Relaxed surfaces of PdBa2 (P-3m1)

Miller indices refer to the conventional cell with roughly a = 4.6 Å, c = 7.7 Å. A slab's termination, or an adsorbate's site, needn't be the most stable one. Unless it was free, the lattice is the bulk crystal's, which may come from another functional.

A (0001) slab (4 Ba and 2 Pd atoms), relaxed in r2SCAN:
6
Lattice="4.6035 0 0 -2.3017 3.9867 0 0 0 26.8788" pbc="T T F"
Ba 2.302 1.329 7.956
Pd 0 0 9.613
Ba 0 2.658 11.348
Ba 2.302 1.329 15.531
Pd 0 0 17.266
Ba 0 2.658 18.923

A (01-13) slab (14 Ba and 7 Pd atoms), relaxed in r2SCAN:
21
Lattice="4.6035 0 0 -2.3017 14.1861 0 0 0 30.143" pbc="T T F"
Ba 2.299 1.874 7.993
Pd 2.299 14.096 8.826
Ba -0.003 12.111 9.426
Ba -0.004 5.396 10.035
Pd 2.298 3.366 10.74
Ba -0.003 1.311 11.576
Ba 2.3 8.791 12.205
Pd -0.002 6.73 12.895
Ba 2.3 4.68 13.625
Ba 0.001 12.135 14.331
Pd 2.302 10.083 15.071
Ba -0.001 8.032 15.812
Ba 0.002 1.3 16.518
Pd 0.002 13.437 17.248
Ba 2.303 11.376 17.938
Ba 2.304 4.67 18.567
Pd 0.003 2.615 19.403
Ba 2.305 0.585 20.108
Ba 0.003 8.056 20.717
Pd 2.305 6.071 21.317
Ba 0.003 4.107 22.15
